Relaxed point defects in Ca2TiPtO6 (P21/c)

Each is one defect in a periodic cell, named by the atoms that it adds and removes. Nearby atoms may have rearranged, and its site needn't be the most stable one. Unless it was free, the lattice is the bulk crystal's, which may come from another functional.

One O vacancy (Ca16O47Pt8Ti8), relaxed in r2SCAN:
79
Lattice="0 10.7068 0 -7.6415 -5.3534 -5.4582 -7.7647 16.0602 5.5497" pbc="T T T"
Ti -7.633 0.017 -5.413
Ti -7.635 5.348 -5.412
O -7.997 -1.57 -4.319
O -7.974 3.775 -4.323
O -7.359 1.109 -3.86
O -7.356 6.455 -3.876
Ca -9.588 5.271 -3
Ca -9.56 10.65 -3.004
O -5.793 8.503 -2.865
O -5.777 3.168 -2.838
Ti -7.666 2.714 -2.684
Pt -11.504 8.014 -2.677
Ti -7.671 8.072 -2.682
Pt -11.506 13.385 -2.663
O -9.559 7.542 -2.562
O -9.559 2.208 -2.54
Ca -5.796 0.074 -2.41
Ca -5.753 5.478 -2.417
O -3.356 -0.95 -1.724
O -3.367 4.362 -1.67
O -7.989 4.245 -1.568
O -7.984 9.594 -1.575
O -11.051 9.665 -1.595
O -11.027 14.97 -1.504
O -7.393 6.921 -1.104
O -4.233 7.018 -1.07
O -7.377 12.278 -1.104
O -4.286 1.68 -1.044
O -11.965 6.984 -1.021
O -11.947 12.427 -0.951
Ca -1.919 8.109 -0.373
Ca -1.893 2.752 -0.308
Ca -9.595 8.047 -0.227
Ca -9.57 13.467 -0.221
O -5.793 4.905 -0.105
O -5.799 10.235 -0.103
Pt -3.842 5.371 0.014
O -13.5 10.253 -0.038
Pt -3.847 10.71 0.004
O -13.517 15.573 0.011
O -1.893 5.836 0.115
Pt -11.546 10.723 0.063
Ti -7.686 10.724 0.067
O -1.892 11.166 0.101
Ti -7.681 16.075 0.065
O -9.587 11.185 0.175
Pt -11.542 15.945 0.201
Ca -5.791 7.957 0.342
Ca -5.812 13.336 0.348
O -9.594 16.444 0.277
Ca -13.631 13.295 0.36
Ca -13.517 18.66 0.375
O -3.396 9.045 1.092
O -3.417 14.409 1.102
O -11.097 19.78 1.147
O -8.007 9.139 1.179
O -7.958 14.487 1.174
O -7.389 11.798 1.641
O -7.396 17.177 1.635
O -4.325 6.38 1.701
O -4.281 11.676 1.726
O -12.03 11.807 1.68
O -12.102 17.13 1.73
Ca -9.596 21.39 2.505
Ca -9.484 16.083 2.6
Pt -11.573 13.516 2.66
O -5.814 13.839 2.671
O -5.822 19.209 2.691
O -9.622 13.02 2.765
Ti -7.712 13.401 2.794
Pt -11.587 18.755 2.818
Ti -7.714 18.792 2.801
O -9.628 18.319 2.912
Ca -5.856 16.127 3.101
Ca -5.83 10.791 3.151
O -8.009 14.912 3.947
O -8.026 20.294 3.941
O -7.476 17.589 4.36
O -7.465 22.957 4.376
